Relaxed structures: P63/mmc Ta2AlC(0001) on Fm-3m YB12(111)

3 cells of Ta2AlC(0001) on 1 of YB12(111), with [01-10] along [10-1]; the film is strained by −0.4% and −0.4% in the plane and +0.7% along its normal. The learned potential PET-MAD placed the film on the substrate, for up to three pairs of terminations. DFT then relaxed up to 6 Å on each side of the interface, with the rest of the substrate held and the rest of the film rigid, and the same atoms of each slab alone.

The interface (6 Al, 36 B, 6 C, 12 Ta and 3 Y atoms), relaxed in r2SCAN+rVV10:
63
Lattice="5.2946 0 0 -2.6473 4.5853 0 0 0 38.4" pbc="T T F"
B 2.647 0.614 6.799
B 1.851 1.995 6.806
B 3.446 1.992 6.803
Y 5.29 0.004 7.315
B -0.866 2.559 8.014
B 0.867 2.565 8.014
B -0.003 4.062 8.009
B 1.747 0.019 9.464
B 3.543 0.019 9.465
B 0.889 1.506 9.465
B 4.4 1.505 9.466
B 1.789 3.057 9.472
B 3.504 3.057 9.469
B 0 2.028 10.92
B -0.892 3.574 10.92
B 0.891 3.574 10.923
Y 2.647 1.528 11.608
B 0 1.033 12.309
B -1.753 4.069 12.309
B 1.753 4.069 12.309
B 1.789 0 13.769
B 3.506 0 13.769
B -0.894 1.549 13.769
B 0.894 1.549 13.769
B -1.753 3.036 13.769
B 1.753 3.036 13.769
B 0.893 0.52 15.221
B 4.399 0.513 15.22
B 2.652 3.552 15.222
Y -0.003 3.058 16
B 1.755 0.99 16.618
B 3.556 1.014 16.613
B 2.637 2.57 16.619
B 1.731 0.011 18.124
B 4.414 1.506 18.109
B 1.778 3.08 18.114
B 3.55 0.016 18.155
B 0.875 1.499 18.157
B 3.496 3.075 18.17
Ta -0.008 3.054 19.833
Ta 5.284 0.004 19.874
Ta 2.642 1.531 19.889
C -0.891 1.548 21.162
C 1.746 3.05 21.164
C -0.873 4.577 21.167
Ta 3.533 0.003 22.4
Ta 0.873 1.53 22.398
Ta 3.526 3.062 22.401
Al 5.291 0.003 24.651
Al 2.644 1.531 24.651
Al -0.003 3.06 24.651
Ta 3.526 0.001 26.886
Ta 0.878 1.529 26.886
Ta 3.526 3.058 26.886
C 1.761 0 28.159
C 4.409 1.529 28.159
C 1.761 3.057 28.159
Ta 5.29 0.001 29.415
Ta 2.643 1.53 29.415
Ta -0.005 3.058 29.415
Al 0.886 1.525 31.644
Al -1.762 3.054 31.644
Al 0.886 4.582 31.644

The slab of Fm-3m YB12(111) alone (36 B and 3 Y atoms), relaxed in r2SCAN+rVV10:
39
Lattice="5.2946 0 0 -2.6473 4.5853 0 0 0 25.6" pbc="T T F"
B 2.647 0.614 7.061
B 1.851 1.995 7.068
B 3.446 1.992 7.065
Y 5.29 0.004 7.577
B -0.866 2.559 8.276
B 0.867 2.565 8.276
B -0.003 4.062 8.271
B 1.747 0.019 9.726
B 3.543 0.019 9.727
B 0.889 1.506 9.727
B 4.4 1.505 9.728
B 1.789 3.057 9.734
B 3.504 3.057 9.731
B 0 2.028 11.182
B -0.892 3.574 11.182
B 0.891 3.574 11.184
Y 2.647 1.528 11.87
B 0 1.033 12.571
B -1.753 4.069 12.571
B 1.753 4.069 12.571
B 1.789 0 14.031
B 3.506 0 14.031
B -0.894 1.549 14.031
B 0.894 1.549 14.031
B -1.753 3.036 14.031
B 1.753 3.036 14.031
B 0.907 0.521 15.486
B 4.415 0.515 15.484
B 2.647 3.562 15.483
Y -0.015 3.046 16.221
B 1.787 1.032 16.872
B 3.553 1.043 16.892
B 2.675 2.545 16.87
B 3.276 3.431 18.231
B 4.629 1.072 18.272
B 0.887 1.546 18.415
B 1.67 2.998 18.427
B 0.795 4.511 18.438
B -0.849 4.555 18.394

The strained slab of P63/mmc Ta2AlC(0001) alone (6 Al, 6 C and 12 Ta atoms), relaxed in r2SCAN+rVV10:
24
Lattice="5.2946 0 0 -2.6473 4.5853 0 0 0 25.6" pbc="T T F"
Ta 2.633 1.514 6.96
Ta -0.014 3.042 6.96
Ta 2.633 4.571 6.96
C 4.404 1.524 8.167
C 1.757 3.052 8.167
C -0.891 4.581 8.167
Ta 3.524 0 9.441
Ta 0.877 1.529 9.441
Ta 3.524 3.057 9.441
Al 2.641 1.527 11.686
Al -0.007 3.056 11.686
Al 2.641 4.584 11.686
Ta 0.875 1.526 13.921
Ta 3.522 3.054 13.921
Ta 0.875 4.582 13.921
C 4.405 1.525 15.194
C 1.758 3.053 15.194
C -0.889 4.582 15.194
Ta 2.639 1.526 16.45
Ta -0.008 3.054 16.45
Ta 2.639 4.583 16.45
Al 0.882 1.521 18.679
Al 3.53 3.05 18.679
Al 0.882 4.578 18.679
